Relaxed point defects in Pr2S2Se (I-42d)

Each is one defect in a periodic cell, named by the atoms that it adds and removes. Nearby atoms may have rearranged, and its site needn't be the most stable one. Unless it was free, the lattice is the bulk crystal's, which may come from another functional.

Se in place of one Pr atom (Pr31S32Se17, charge +3), loosely relaxed in r2SCAN:
80
Lattice="-8.7417 -8.7417 0 8.7417 -8.7417 0 4.3709 -4.3709 13.2678" pbc="T T T"
Se -0.48 -14.2 0.43
Se 0.479 -12.015 0.389
Se -0.627 -6.039 0.424
Se 0.623 -2.833 0.403
Pr 2.426 -14.268 1.052
Pr -2.396 -11.879 1.126
Pr -2.203 -3.37 1.113
Pr 2.129 -5.457 1.181
S 5.005 -5.982 1.669
S -5.107 -11.566 1.805
S 3.7 -11.532 1.782
S -3.648 -5.948 1.782
Pr -4.398 -8.744 2.302
Pr 4.332 -8.772 2.394
S 1.577 -16.842 2.795
S -1.614 -9.377 2.836
S 7.122 -9.325 2.777
S 1.584 -8.119 2.815
Pr 0.995 -2.174 3.323
Pr -0.987 -15.269 3.397
Pr 0.979 -10.938 3.395
Pr -1.038 -6.554 3.38
S 1.599 -13.737 3.736
S -1.647 -12.487 3.783
S 7.125 -12.472 3.83
S 1.576 -4.99 3.874
Pr 4.341 -13.079 4.35
Pr 4.351 -4.371 4.396
S -3.763 -7.194 4.802
S -5.013 -10.295 4.867
S 3.73 -10.277 4.896
S 4.975 -7.177 4.869
Pr 2.16 -16.346 5.517
Pr -2.197 -9.879 5.582
Pr 6.567 -9.888 5.562
Pr 2.137 -7.578 5.595
Se -0.678 -15.918 6.218
Se 0.641 -10.276 6.22
Se 9.399 -10.308 6.232
Se -0.693 -7.073 6.414
Se 2.715 -13.769 6.97
Se 5.9 -12.454 7.018
Se -2.82 -12.419 7.045
Se 2.81 -5.032 7.04
Pr 5.326 -15.285 7.596
Pr -5.523 -10.926 7.702
Pr 3.182 -10.937 7.702
Pr 5.545 -6.54 7.703
S 2.79 -16.859 8.353
S 5.936 -9.369 8.414
S -2.835 -9.336 8.371
S 2.801 -8.112 8.414
Pr 8.741 -8.751 8.884
Pr -0.019 -8.78 8.995
S 0.631 -11.534 9.418
S 9.344 -11.539 9.432
S -0.65 -14.758 9.456
S 8.245 -14.685 9.797
Pr 2.143 -14.131 9.917
Pr 6.471 -12.062 9.855
Pr 2.371 -5.384 9.873
Pr -2.177 -12.064 9.975
S 4.926 -14.678 10.292
S 3.716 -11.508 10.431
S 3.72 -20.236 10.492
S 5.041 -6.002 10.465
Pr 4.477 -17.42 10.807
Pr 4.378 -8.784 10.999
S -1.524 -9.468 11.438
S 1.572 -16.869 11.474
S 1.628 -8.165 11.514
S 7.179 -9.513 11.594
Se 8.331 -14.816 12.048
Pr 1.173 -10.98 12.147
Pr 9.836 -10.832 12.076
Pr -1.194 -15.285 12.17
Se 7.226 -12.756 12.687
Se 1.542 -13.804 12.873
Se 10.392 -13.815 12.902
Se -1.56 -12.471 12.894

Se in place of one Pr atom (Pr31S32Se17, charge -1), loosely relaxed in r2SCAN:
80
Lattice="-8.7417 -8.7417 0 8.7417 -8.7417 0 4.3709 -4.3709 13.2678" pbc="T T T"
Se -0.757 -14.695 0.379
Se 0.68 -11.55 0.41
Se 0.631 -3.086 0.373
Se -0.809 -6.325 0.681
Pr 2.05 -14.27 1.04
Pr -2.182 -11.978 1.01
Pr -2.201 -3.3 1.123
Pr 2.098 -5.66 1.172
S -4.001 -5.764 1.607
S 4.962 -5.857 1.746
S 3.781 -11.467 1.79
S -4.945 -11.424 1.776
Pr 4.482 -8.721 2.29
Pr -4.258 -8.595 2.333
S 1.65 -16.85 2.83
S -1.408 -9.517 2.827
S 7.238 -9.28 2.824
S 1.82 -8.189 2.812
Se -1.443 -7.274 2.756
Pr 1.213 -10.935 3.341
Pr 1.037 -2.193 3.297
Pr -1.008 -15.246 3.364
S -1.559 -12.342 3.738
S 1.651 -13.743 3.802
S 7.171 -12.389 3.807
S 1.74 -4.911 3.82
Pr 4.505 -13.154 4.324
Pr -4.334 -13.035 4.331
S 4.975 -7.142 4.847
S 3.842 -10.351 4.871
S -4.929 -10.253 4.879
S -3.832 -7.206 4.947
Pr 6.622 -9.916 5.512
Pr 2.009 -7.435 5.486
Pr 2.163 -16.328 5.572
Pr -2.114 -9.801 5.636
Se -0.676 -15.881 6.24
Se 0.726 -10.291 6.202
Se 9.463 -10.288 6.22
Se -0.741 -7.206 6.359
Se 2.805 -13.761 7.047
Se -2.753 -12.402 7.016
Se 2.818 -4.989 7.045
Se 5.979 -12.433 7.067
Pr 5.496 -6.499 7.635
Pr 5.497 -15.265 7.719
Pr -5.481 -10.911 7.69
Pr 3.261 -10.93 7.659
S 2.805 -8.082 8.343
S 2.794 -16.848 8.431
S -2.846 -9.364 8.442
S 5.93 -9.318 8.351
Pr 0.005 -8.719 8.9
Pr 8.729 -8.733 8.911
S 0.602 -11.507 9.447
S -0.622 -14.727 9.505
S 8.134 -14.704 9.54
S 9.351 -11.493 9.46
Pr 2.176 -14.102 9.935
Pr -2.199 -12.087 9.94
Pr 2.18 -5.341 9.933
Pr 6.552 -12.098 9.964
S 3.728 -20.239 10.424
S 4.991 -5.945 10.391
S 4.975 -14.704 10.453
S 3.755 -11.433 10.459
Pr 4.392 -8.676 10.81
Pr 4.349 -17.476 10.98
S 1.512 -16.874 11.484
S -1.583 -9.36 11.479
S 7.136 -9.393 11.503
S 1.62 -8.201 11.513
Pr -1.155 -15.308 12.235
Pr 7.61 -15.299 12.232
Pr 9.841 -10.961 12.192
Pr 1.019 -10.943 12.182
Se -1.634 -12.475 12.845
Se 1.577 -13.76 12.854
Se 10.356 -13.819 12.862
Se 7.198 -12.462 12.852

Se in place of one Pr atom (Pr31S32Se17, charge -3), loosely relaxed in r2SCAN:
80
Lattice="-8.7417 -8.7417 0 8.7417 -8.7417 0 4.3709 -4.3709 13.2678" pbc="T T T"
Se -0.595 -14.608 0.433
Se 0.686 -11.422 0.376
Se -0.637 -5.96 0.406
Se 0.659 -2.815 0.438
Pr 2.243 -14.008 0.957
Pr -2.254 -3.19 0.996
Pr -2.111 -11.957 1.065
Pr 2.211 -5.454 1.105
S -3.763 -5.924 1.726
S -4.985 -11.549 1.797
S 5.066 -5.866 1.838
S 3.747 -11.541 1.87
Pr 4.377 -8.75 2.241
Pr -4.423 -8.73 2.277
S -1.649 -9.358 2.824
S 1.57 -16.924 2.879
S 7.128 -9.353 2.948
S 1.593 -8.112 2.879
Pr -0.993 -15.283 3.303
Pr 1.029 -10.917 3.256
Pr -1.025 -6.559 3.258
Pr 0.948 -2.21 3.34
S 1.597 -13.749 3.734
S 7.106 -12.508 3.75
S -1.6 -12.464 3.828
S 1.606 -4.993 3.84
Pr 4.344 -13.074 4.317
Pr 4.374 -4.375 4.375
S -3.83 -7.189 4.796
S -5.003 -10.321 4.899
S 3.74 -10.27 4.916
S 4.956 -7.175 4.887
Pr -2.171 -9.918 5.546
Pr 2.111 -16.382 5.575
Pr 6.541 -9.869 5.622
Pr 2.155 -7.618 5.591
Se -0.722 -7.214 6.144
Se -0.708 -15.91 6.244
Se 0.662 -10.348 6.235
Se 9.374 -10.358 6.263
Se 2.724 -13.799 6.982
Se -2.808 -12.446 7.065
Se 5.893 -12.423 7.061
Se 2.766 -5.083 7.105
Pr 5.399 -15.303 7.601
Pr -5.533 -10.99 7.736
Pr 3.242 -10.984 7.722
Pr 5.447 -6.532 7.734
S -2.856 -9.352 8.337
S 2.752 -16.918 8.371
S 5.908 -9.31 8.409
S 2.787 -8.188 8.395
Pr -0.029 -8.856 8.918
S 8.045 -14.87 8.972
Pr 8.705 -8.785 8.969
S -0.686 -14.762 9.495
S 0.64 -11.594 9.46
S 9.346 -11.546 9.531
Pr 2.12 -14.157 9.921
Pr -2.212 -12.095 10.018
Pr 6.615 -12.381 10.148
Pr 2.022 -5.443 10.134
S 4.829 -14.743 10.246
S 3.765 -20.186 10.445
S 3.771 -11.557 10.442
S 4.928 -5.976 10.457
Pr 4.48 -17.426 10.996
Pr 4.423 -8.79 10.965
Se 8.039 -14.637 11.204
S -1.52 -9.51 11.375
S 1.608 -16.885 11.495
S 7.217 -9.311 11.526
S 1.696 -8.233 11.464
Pr -1.183 -15.267 12.237
Pr 1.16 -10.964 12.185
Pr 9.944 -10.954 12.266
Se 1.537 -13.806 12.858
Se -1.607 -12.431 12.931
Se 10.747 -13.622 13.054
Se 7.319 -12.29 13.056

Se in place of one Pr atom (Pr31S32Se17, charge -5), loosely relaxed in r2SCAN:
80
Lattice="-8.7417 -8.7417 0 8.7417 -8.7417 0 4.3709 -4.3709 13.2678" pbc="T T T"
Se -0.618 -14.72 0.363
Se 0.696 -11.53 0.447
Se 0.687 -2.827 0.394
Se -0.668 -5.989 0.465
Pr 2.19 -14.289 1.039
Pr -2.16 -11.952 1.092
Pr 2.177 -5.561 1.105
Pr -2.136 -3.232 1.062
S -4.995 -11.588 1.746
S -3.745 -5.956 1.745
S 3.792 -11.558 1.775
S 5.012 -5.966 1.755
Pr -4.387 -8.793 2.193
Pr 4.39 -8.753 2.315
S 1.649 -16.886 2.816
S -1.626 -9.392 2.831
S 7.115 -9.423 2.851
S 1.621 -8.135 2.877
Pr -1.071 -15.323 3.19
Pr 1.045 -10.948 3.341
Pr -1.042 -6.586 3.341
Pr 1.071 -2.216 3.285
S 1.646 -13.727 3.738
S -1.603 -12.523 3.826
S 7.12 -12.542 3.781
S 1.608 -5.006 3.83
Pr 4.375 -13.132 4.349
Pr 4.38 -4.405 4.423
S -3.736 -7.207 4.827
S -5 -10.321 4.857
S 3.752 -10.331 4.874
S 5.017 -7.201 4.891
Pr 2.192 -16.453 5.598
Pr -2.192 -9.91 5.593
Pr 2.218 -7.588 5.625
Pr 6.588 -9.826 5.658
Se -0.577 -15.866 5.909
Se 9.379 -10.37 6.099
Se 0.653 -10.324 6.192
Se -0.67 -7.165 6.212
Se 2.781 -13.823 6.998
Se 5.933 -12.46 7.02
Se 2.713 -5.055 7.003
Se -2.949 -12.393 7.072
Pr 5.499 -15.28 7.736
Pr -5.752 -10.997 7.74
Pr 3.182 -10.952 7.791
Pr 6.209 -6.614 7.976
S 3.085 -16.928 8.317
S 5.66 -9.453 8.368
S -2.7 -9.304 8.395
S 2.71 -8.117 8.415
Pr 0.011 -8.652 8.929
Se -0.252 -16.711 9.256
S 8.08 -14.705 9.509
S -0.75 -13.83 9.498
S 9.396 -11.7 9.452
S 0.706 -11.23 9.466
Pr 1.892 -14.702 9.704
Pr 6.588 -11.945 9.903
Pr 2.202 -5.447 9.908
Pr -2.222 -11.718 9.988
S 3.702 -20.226 10.433
S 4.929 -14.7 10.424
S 3.761 -11.503 10.489
S 4.963 -6.07 10.451
Pr 4.386 -17.432 10.985
Pr 4.37 -8.792 11.001
S -1.555 -9.272 11.538
S 1.56 -8.138 11.558
S 1.749 -16.971 11.688
S 7.046 -9.508 11.661
Pr -1.13 -15.404 11.813
Pr 9.866 -10.954 12.071
Pr 7.603 -15.244 12.21
Pr 1.238 -11.036 12.16
Se 1.561 -13.89 12.751
Se -1.522 -12.43 12.828
Se 10.329 -13.786 12.867
Se 7.161 -12.474 12.894

Se in place of one Pr atom (Pr31S32Se17, charge +2, atomic moments summing to 0.6 μB), loosely relaxed in r2SCAN:
80
Lattice="-8.7417 -8.7417 0 8.7417 -8.7417 0 4.3709 -4.3709 13.2678" pbc="T T T"
Se -0.485 -14.241 0.434
Se 0.477 -12.027 0.38
Se -0.636 -6.004 0.422
Se 0.631 -2.824 0.426
Pr 2.433 -14.264 1.046
Pr -2.406 -11.881 1.126
Pr -2.229 -3.258 1.063
Pr 2.132 -5.443 1.158
S 4.977 -5.948 1.695
S -5.11 -11.554 1.822
S 3.696 -11.528 1.786
S -3.646 -5.946 1.783
Pr 4.385 -8.773 2.332
Pr -4.395 -8.74 2.302
S 1.581 -16.841 2.814
S -1.609 -9.376 2.826
S 1.619 -8.123 2.78
S 7.151 -9.327 2.876
Pr 0.984 -2.174 3.343
Pr -0.983 -15.266 3.427
Pr 1.003 -10.933 3.378
Pr -1.038 -6.55 3.358
S 1.599 -13.738 3.735
S -1.653 -12.481 3.785
S 7.113 -12.475 3.789
S 1.578 -4.99 3.862
Pr 4.346 -13.072 4.335
Pr 4.342 -4.378 4.412
S -3.771 -7.188 4.817
S -5.015 -10.297 4.877
S 3.731 -10.271 4.896
S 4.975 -7.176 4.872
Pr 2.161 -16.36 5.545
Pr -2.199 -9.881 5.57
Pr 6.558 -9.887 5.593
Pr 2.14 -7.59 5.579
Se -0.68 -15.913 6.246
Se 0.641 -10.301 6.21
Se 9.392 -10.32 6.247
Se -0.695 -7.111 6.356
Se 2.729 -13.786 6.969
Se 5.905 -12.454 7.012
Se -2.825 -12.433 7.044
Se 2.781 -5.074 7.096
Pr 5.367 -15.282 7.634
Pr -5.54 -10.972 7.707
Pr 3.18 -10.958 7.698
Pr 5.507 -6.544 7.722
S 2.789 -16.885 8.359
S 5.93 -9.375 8.437
S -2.83 -9.345 8.356
S 2.801 -8.145 8.407
Pr 8.741 -8.761 8.909
Pr -0.018 -8.803 8.966
S 0.634 -11.55 9.424
S -0.661 -14.765 9.475
S 9.337 -11.543 9.463
S 8.134 -14.72 9.579
Pr 2.145 -14.136 9.906
Pr 6.467 -12.069 9.866
Pr -2.182 -12.073 9.977
Pr 2.269 -5.403 10.024
S 4.896 -14.677 10.316
S 3.714 -11.504 10.436
S 3.736 -20.216 10.465
S 5.011 -5.995 10.468
Pr 4.476 -17.432 10.799
Pr 4.38 -8.778 11.003
S -1.523 -9.497 11.42
S 1.585 -16.869 11.481
S 1.639 -8.143 11.49
S 7.182 -9.487 11.588
Se 8.2 -14.826 11.83
Pr 9.863 -10.872 12.114
Pr -1.205 -15.29 12.191
Pr 1.168 -10.96 12.153
Se 7.303 -12.743 12.655
Se 1.537 -13.799 12.865
Se -1.57 -12.475 12.9
Se 10.697 -13.59 13.04

Se in place of one Pr atom (Pr31S32Se17, charge -2, atomic moments summing to 0.6 μB), loosely relaxed in r2SCAN:
80
Lattice="-8.7417 -8.7417 0 8.7417 -8.7417 0 4.3709 -4.3709 13.2678" pbc="T T T"
Se -0.627 -14.668 0.405
Se 0.676 -11.474 0.379
Se -0.644 -5.964 0.413
Se 0.612 -2.782 0.416
Pr 2.227 -14.048 0.968
Pr -2.276 -3.275 1.036
Pr -2.124 -11.962 1.066
Pr 2.19 -5.439 1.117
S -3.765 -5.926 1.729
S -5.009 -11.549 1.787
S 5.047 -5.868 1.832
S 3.741 -11.545 1.875
Pr -4.417 -8.736 2.277
Pr 4.331 -8.746 2.296
S -1.646 -9.365 2.827
S 1.571 -16.91 2.866
S 7.109 -9.359 2.88
S 1.57 -8.116 2.896
Pr -1 -15.286 3.301
Pr 1.02 -10.933 3.259
Pr -1.028 -6.564 3.282
Pr 0.964 -2.202 3.327
S 1.596 -13.756 3.745
S -1.601 -12.472 3.823
S 7.115 -12.507 3.775
S 1.602 -4.986 3.845
Pr 4.342 -13.077 4.326
Pr -4.369 -13.112 4.365
S -3.81 -7.189 4.804
S -5 -10.314 4.887
S 3.746 -10.271 4.927
S 4.959 -7.176 4.885
Pr 2.125 -16.369 5.564
Pr -2.17 -9.919 5.55
Pr 6.551 -9.875 5.601
Pr 2.155 -7.623 5.597
Se -0.702 -15.917 6.237
Se 0.667 -10.352 6.238
Se -0.711 -7.207 6.186
Se 9.387 -10.347 6.253
Se 2.747 -13.8 6.988
Se -2.812 -12.447 7.057
Se 5.914 -12.425 7.072
Se 2.775 -5.07 7.088
Pr 5.418 -15.302 7.618
Pr -5.52 -10.965 7.724
Pr 3.25 -10.984 7.728
Pr 5.471 -6.542 7.723
S -2.848 -9.357 8.347
S 2.77 -16.901 8.374
S 5.923 -9.323 8.405
S 2.801 -8.178 8.393
Pr -0.013 -8.881 8.922
S 8.12 -14.882 9.046
Pr 8.712 -8.776 8.952
S -0.672 -14.758 9.49
S 0.656 -11.608 9.46
S 9.349 -11.545 9.514
Pr 2.15 -14.161 9.93
Pr -2.202 -12.09 10.007
Pr 2.115 -5.436 10.034
Pr 6.609 -12.317 10.135
S 4.887 -14.732 10.275
S 3.751 -20.214 10.438
S 4.945 -5.97 10.446
S 3.777 -11.55 10.452
Pr 4.487 -17.437 10.995
Pr 4.41 -8.787 10.96
Se 8.067 -14.57 11.279
S -1.515 -9.511 11.382
S 1.607 -16.859 11.48
S 7.209 -9.307 11.536
S 1.692 -8.221 11.463
Pr -1.18 -15.253 12.231
Pr 1.154 -10.963 12.177
Pr 9.892 -10.875 12.233
Se 1.54 -13.803 12.863
Se -1.602 -12.432 12.927
Se 10.517 -13.673 12.998
Se 7.299 -12.283 13.069

Se in place of one Pr atom (Pr31S32Se17, charge -4, atomic moments summing to 0.6 μB), relaxed in r2SCAN:
80
Lattice="-8.7417 -8.7417 0 8.7417 -8.7417 0 4.3709 -4.3709 13.2678" pbc="T T T"
Se -0.627 -14.728 0.378
Se 0.697 -11.545 0.444
Se 0.681 -2.818 0.38
Se -0.669 -5.978 0.455
Pr 2.184 -14.293 1.05
Pr -2.156 -11.961 1.078
Pr 2.174 -5.561 1.095
Pr -2.14 -3.232 1.062
S -4.998 -11.571 1.715
S 3.788 -11.565 1.775
S -3.748 -5.962 1.752
S 5.006 -5.964 1.771
Pr -4.386 -8.786 2.226
Pr 4.39 -8.76 2.313
S 1.64 -16.874 2.829
S -1.62 -9.386 2.821
S 7.117 -9.414 2.857
S 1.621 -8.133 2.872
Pr -1.062 -15.321 3.231
Pr 1.046 -10.948 3.344
Pr -1.038 -6.583 3.338
Pr 1.062 -2.207 3.289
S 1.641 -13.732 3.758
S -1.602 -12.513 3.815
S 7.122 -12.537 3.783
S 1.611 -5.001 3.83
Pr 4.378 -13.136 4.355
Pr 4.377 -4.391 4.388
S -4.999 -10.318 4.845
S -3.744 -7.212 4.841
S 3.755 -10.331 4.875
S 5.005 -7.194 4.906
Pr 2.167 -16.434 5.613
Pr -2.184 -9.894 5.58
Pr 2.202 -7.606 5.618
Pr 6.599 -9.855 5.654
Se -0.614 -15.873 5.982
Se 9.393 -10.372 6.118
Se 0.66 -10.324 6.208
Se -0.669 -7.164 6.221
Se 2.789 -13.831 7.022
Se 5.937 -12.477 7.025
Se -2.935 -12.371 7.034
Se 2.809 -5.092 7.034
Pr 5.502 -15.3 7.738
Pr -5.722 -10.982 7.732
Pr 3.198 -10.966 7.782
Pr 5.924 -6.582 7.822
S 3.05 -16.92 8.355
S 5.682 -9.461 8.36
S -2.706 -9.337 8.41
S 2.733 -8.127 8.425
Pr 0.015 -8.678 8.94
Se -0.385 -16.461 9.302
S -0.655 -13.944 9.281
S 8.097 -14.712 9.502
S 9.397 -11.657 9.452
S 0.667 -11.296 9.482
Pr 2.012 -14.629 9.791
Pr 6.596 -11.968 9.908
Pr 2.194 -5.427 9.926
Pr -2.207 -11.828 9.958
S 3.716 -20.24 10.426
S 4.964 -14.715 10.44
S 5.01 -6.024 10.424
S 3.756 -11.51 10.485
Pr 4.404 -17.475 10.987
Pr 4.384 -8.787 10.979
S -1.542 -9.315 11.533
S 1.57 -8.138 11.545
S 7.078 -9.492 11.648
S 1.742 -16.972 11.657
Pr -1.15 -15.351 11.901
Pr 9.868 -10.954 12.094
Pr 7.6 -15.262 12.206
Pr 1.22 -11.017 12.168
Se 1.555 -13.879 12.753
Se -1.535 -12.446 12.823
Se 10.326 -13.791 12.871
Se 7.167 -12.478 12.891

Pr in place of one S atom (Pr33S31Se16, charge +1, atomic moments summing to 1 μB), loosely relaxed in r2SCAN:
80
Lattice="-8.7417 -8.7417 0 8.7417 -8.7417 0 4.3709 -4.3709 13.2678" pbc="T T T"
Se -0.74 -14.6 0.373
Se 0.774 -11.504 0.439
Se -0.763 -5.913 0.41
Se 0.833 -2.816 0.399
Pr -1.96 -2.973 0.949
Pr 2.126 -14.326 1.03
Pr -2.103 -11.86 1.023
Pr 2.18 -5.547 1.043
S 4.03 -12.143 1.656
S -4.925 -11.714 1.716
S 4.973 -6.024 1.798
Pr -3.192 -6.029 1.931
Pr -4.603 -8.994 2.338
Pr 4.394 -8.761 2.281
S -1.654 -9.248 2.836
S 1.7 -8.198 2.822
S 1.481 -16.931 2.85
S 7.137 -9.429 2.873
Pr -1.038 -15.287 3.286
Pr 0.914 -10.942 3.362
Pr 0.96 -2.261 3.412
S 7.009 -12.716 3.626
Pr -0.578 -6.625 3.6
S 1.553 -13.753 3.78
S -1.603 -12.436 3.761
S 1.729 -4.989 3.804
Pr -4.315 -13.117 4.338
Pr 4.219 -12.972 4.546
S -3.843 -7.069 4.611
S 3.706 -10.218 4.817
S -5.035 -10.324 4.885
S 5.015 -7.195 4.874
Pr 2.118 -16.316 5.534
Pr -2.196 -9.883 5.56
Pr 6.523 -9.802 5.607
Pr 2.206 -7.617 5.587
Se -0.695 -15.895 6.23
Se 0.646 -10.295 6.234
Se 9.344 -10.328 6.242
Se -0.719 -7.194 6.383
Se -2.81 -12.42 7.014
Se 5.917 -12.403 7.04
Se 2.804 -5.051 7.03
Se 2.723 -13.78 7.073
Pr 5.419 -15.263 7.679
Pr -5.551 -10.946 7.703
Pr 3.211 -10.924 7.705
Pr 5.498 -6.511 7.713
S 2.78 -16.861 8.366
S -2.88 -9.326 8.356
S 5.907 -9.32 8.417
S 2.785 -8.129 8.413
Pr -0.047 -8.701 8.899
Pr 8.721 -8.72 8.911
S -0.642 -14.7 9.449
S 0.573 -11.517 9.366
S 8.092 -14.697 9.521
S 9.345 -11.495 9.457
Pr -2.246 -12.107 9.943
Pr 2.167 -5.378 9.937
Pr 2.17 -14.115 9.981
Pr 6.547 -12.12 9.975
S 3.713 -20.234 10.423
S 4.965 -14.719 10.398
S 3.724 -11.497 10.404
S 4.966 -5.972 10.429
Pr 4.366 -17.471 10.943
Pr 4.368 -8.741 10.94
S -1.592 -9.382 11.427
S 1.562 -16.789 11.485
S 7.19 -9.383 11.489
S 1.574 -8.073 11.48
Pr 0.971 -10.903 11.964
Pr -1.077 -15.285 12.17
Pr 7.684 -15.348 12.228
Pr 9.844 -10.885 12.175
Se -1.618 -12.467 12.828
Se 1.546 -13.66 12.904
Se 10.3 -13.693 12.855
Se 7.17 -12.484 12.872

Pr in place of one S atom (Pr33S31Se16, charge +3), relaxed in r2SCAN:
80
Lattice="-8.7417 -8.7417 0 8.7417 -8.7417 0 4.3709 -4.3709 13.2678" pbc="T T T"
Pr -0.001 -8.704 0.082
Se 0.67 -11.545 0.326
Se -0.663 -14.665 0.385
Se -0.682 -5.89 0.442
Se 0.674 -2.829 0.373
Pr 2.173 -14.321 1.065
Pr -2.218 -12.058 1.063
Pr 2.238 -5.435 1.072
Pr -2.167 -3.165 1.083
S -4.986 -11.562 1.725
S 4.995 -5.946 1.731
S 3.739 -11.561 1.793
S -3.749 -5.942 1.768
Pr 4.395 -8.75 2.305
Pr -4.384 -8.744 2.288
S -1.531 -9.341 2.703
S 1.548 -8.155 2.697
S 1.613 -16.871 2.809
S 7.141 -9.374 2.813
Pr -1.003 -15.312 3.321
Pr 1.023 -2.186 3.32
Pr 1.049 -11.021 3.391
Pr -1.047 -6.475 3.428
S 1.616 -13.782 3.789
S -1.594 -12.476 3.777
S 7.132 -12.452 3.8
S 1.611 -5.016 3.784
Pr 4.371 -13.115 4.338
Pr 4.378 -4.377 4.35
S -4.967 -10.296 4.829
S 4.987 -7.202 4.829
S 3.733 -10.299 4.877
S -3.713 -7.199 4.867
Pr 2.185 -16.359 5.549
Pr -2.151 -9.881 5.535
Pr 2.174 -7.636 5.539
Pr 6.589 -9.896 5.557
Se -0.672 -15.933 6.22
Se 0.682 -10.323 6.231
Se 9.432 -10.319 6.214
Se -0.655 -7.182 6.252
Se 2.817 -13.786 6.996
Se 5.931 -12.457 7.009
Se -2.801 -12.433 6.998
Se 2.81 -5.076 7.007
Pr 5.491 -15.307 7.692
Pr -5.498 -10.956 7.678
Pr 3.253 -10.969 7.729
Pr 5.512 -6.543 7.675
S 2.85 -16.844 8.398
S -2.795 -9.361 8.388
S 5.917 -9.381 8.402
S 2.814 -8.147 8.387
Pr 0.031 -17.474 8.881
Pr -0.004 -8.741 8.889
S -0.659 -14.728 9.436
S 0.655 -11.508 9.45
S 9.44 -11.513 9.427
S 7.949 -14.739 9.49
Pr 2.095 -14.18 9.809
Pr 6.673 -11.999 9.818
Pr -2.185 -12.104 9.903
Pr 2.163 -5.416 9.898
S 3.766 -20.264 10.419
S 4.971 -5.999 10.411
S 3.83 -11.723 10.541
Pr 4.35 -17.536 10.929
Pr 4.378 -8.759 10.936
S 1.568 -16.866 11.468
S -1.554 -9.371 11.494
S 7.195 -9.376 11.465
S 1.574 -8.122 11.488
Pr -1.193 -15.299 12.149
Pr 7.739 -15.356 12.206
Pr 1.067 -10.9 12.159
Pr 9.944 -10.941 12.155
Se 1.574 -13.797 12.789
Se -1.532 -12.455 12.846
Se 7.184 -12.463 12.772
Se 10.312 -13.776 12.856

Pr in place of one S atom (Pr33S31Se16, charge +5), relaxed in r2SCAN:
80
Lattice="-8.7417 -8.7417 0 8.7417 -8.7417 0 4.3709 -4.3709 13.2678" pbc="T T T"
Pr 0.047 -8.7 0.12
Se -0.637 -14.673 0.309
Se 0.715 -2.822 0.325
Se 0.704 -11.562 0.367
Se -0.66 -5.876 0.447
Pr 2.194 -14.363 1.022
Pr -2.185 -12.082 1.021
Pr 2.275 -5.423 1.063
Pr -2.116 -3.165 1.066
S -4.951 -11.571 1.686
S 3.767 -11.545 1.732
S -3.724 -5.923 1.708
S 5.043 -5.945 1.696
Pr -4.339 -8.753 2.231
Pr 4.424 -8.734 2.286
S 1.641 -16.891 2.738
S -1.491 -9.318 2.679
S 1.568 -8.147 2.698
S 7.167 -9.39 2.77
Pr -0.984 -15.322 3.26
Pr 1.065 -2.197 3.287
Pr 1.078 -11.032 3.382
Pr -0.994 -6.471 3.462
S 1.642 -13.803 3.734
S -1.559 -12.475 3.734
S 7.158 -12.456 3.78
S 1.646 -5.021 3.782
Pr -4.319 -13.127 4.31
Pr 4.389 -13.126 4.275
S -4.94 -10.302 4.782
S 3.76 -10.316 4.836
S -3.684 -7.222 4.761
S 5.008 -7.213 4.799
Pr 2.177 -16.379 5.467
Pr -2.126 -9.906 5.499
Pr 6.62 -9.932 5.509
Pr 2.206 -7.617 5.537
Se -0.645 -15.976 6.169
Se 0.706 -10.311 6.202
Se 9.472 -10.347 6.207
Se -0.618 -7.091 6.434
Se 2.789 -13.8 6.933
Se -2.751 -12.453 6.945
Se 5.955 -12.49 6.999
Se 2.867 -5.094 7.012
Pr 5.381 -15.331 7.549
Pr -5.444 -10.985 7.608
Pr 5.579 -6.564 7.603
Pr 3.287 -10.984 7.667
S -2.777 -9.394 8.329
S 2.883 -16.852 8.355
S 5.935 -9.397 8.366
S 2.843 -8.165 8.375
Pr 0.047 -8.915 8.838
Pr 8.797 -8.807 8.834
S -0.585 -14.765 9.373
S 9.367 -11.722 9.418
S 0.69 -11.558 9.394
Pr 2.119 -14.233 9.776
Pr 6.558 -11.924 9.828
Pr -2.146 -12.137 9.856
Pr 2.452 -5.388 9.941
S 5.582 -14.723 10.322
S 3.803 -20.255 10.367
S 5.108 -6.002 10.383
S 3.773 -11.626 10.551
Pr 4.464 -17.513 10.874
Pr 4.401 -8.754 10.923
S 1.627 -16.884 11.388
S -1.481 -9.371 11.443
S 7.221 -9.385 11.424
S 1.536 -8.034 11.375
Pr -1.123 -15.318 12.115
Pr 9.951 -10.956 12.104
Pr 1.104 -10.897 12.136
Pr 7.755 -15.362 12.264
Se 1.637 -13.805 12.733
Se 10.321 -13.786 12.812
Se -1.473 -12.468 12.785
Se 7.222 -12.446 12.775
